Relaxed crystal structures

Bi3TeSe2 (P-3m1), relaxed in r2SCAN+D4:
{"group": "P-3m1", "cell": {"a": 4.284, "c": 24.126}, "sites": [["Bi", "2c", 0, 0, 0.1391], ["Bi", "2d", "1/3", "2/3", 0.293], ["Bi", "2d", "1/3", "2/3", 0.5355], ["Te", "2d", "1/3", "2/3", 0.066], ["Se", "2c", 0, 0, 0.355], ["Se", "2d", "1/3", "2/3", 0.7835]]}

As3TeSe2 (P-3m1), relaxed in r2SCAN+D4:
{"group": "P-3m1", "cell": {"a": 3.845, "c": 22.837}, "sites": [["As", "2c", 0, 0, 0.1474], ["As", "2d", "1/3", "2/3", 0.2972], ["As", "2d", "1/3", "2/3", 0.5279], ["Te", "2d", "1/3", "2/3", 0.0746], ["Se", "2c", 0, 0, 0.3591], ["Se", "2d", "1/3", "2/3", 0.7774]]}

As3Te2Se (P-3m1), relaxed in r2SCAN+D4:
{"group": "P-3m1", "cell": {"a": 3.932, "c": 22.832}, "sites": [["As", "2c", 0, 0, 0.1434], ["As", "2d", "1/3", "2/3", 0.3088], ["As", "2d", "1/3", "2/3", 0.5272], ["Te", "2d", "1/3", "2/3", 0.0715], ["Se", "2c", 0, 0, 0.3691], ["Te", "2d", "1/3", "2/3", 0.7735]]}

Bi3TeS2 (P-3m1), relaxed in r2SCAN+D4:
{"group": "P-3m1", "cell": {"a": 4.206, "c": 23.596}, "sites": [["Bi", "2c", 0, 0, 0.1453], ["Bi", "2d", "1/3", "2/3", 0.2939], ["Bi", "2d", "1/3", "2/3", 0.5374], ["Te", "2d", "1/3", "2/3", 0.0692], ["S", "2c", 0, 0, 0.351], ["S", "2d", "1/3", "2/3", 0.7799]]}

Sb3TeSe2 (P-3m1), relaxed in r2SCAN+D4:
{"group": "P-3m1", "cell": {"a": 4.153, "c": 23.874}, "sites": [["Sb", "2c", 0, 0, 0.1407], ["Sb", "2d", "1/3", "2/3", 0.2922], ["Sb", "2d", "1/3", "2/3", 0.5331], ["Te", "2d", "1/3", "2/3", 0.0672], ["Se", "2c", 0, 0, 0.3544], ["Se", "2d", "1/3", "2/3", 0.7834]]}

Sb3TeS2 (P-3m1), relaxed in r2SCAN+D4:
{"group": "P-3m1", "cell": {"a": 4.077, "c": 23.282}, "sites": [["Sb", "2c", 0, 0, 0.1467], ["Sb", "2d", "1/3", "2/3", 0.2931], ["Sb", "2d", "1/3", "2/3", 0.5344], ["Te", "2d", "1/3", "2/3", 0.0701], ["S", "2c", 0, 0, 0.3503], ["S", "2d", "1/3", "2/3", 0.7802]]}

SbAs2TeSe2 (P-3m1), relaxed in r2SCAN+D4:
{"group": "P-3m1", "cell": {"a": 3.944, "c": 23.228}, "sites": [["As", "2c", 0, 0, 0.1414], ["As", "2d", "1/3", "2/3", 0.2853], ["Sb", "2d", "1/3", "2/3", 0.5358], ["Te", "2d", "1/3", "2/3", 0.0714], ["Se", "2c", 0, 0, 0.3449], ["Se", "2d", "1/3", "2/3", 0.7862]]}

As3TeSe2 (P-3m1), relaxed in rev-vdW-DF2:
{"group": "P-3m1", "cell": {"a": 3.887, "c": 22.238}, "sites": [["As", "2c", 0, 0, 0.1458], ["As", "2d", "1/3", "2/3", 0.3], ["As", "2d", "1/3", "2/3", 0.529], ["Te", "2d", "1/3", "2/3", 0.0702], ["Se", "2c", 0, 0, 0.3643], ["Se", "2d", "1/3", "2/3", 0.7771]]}
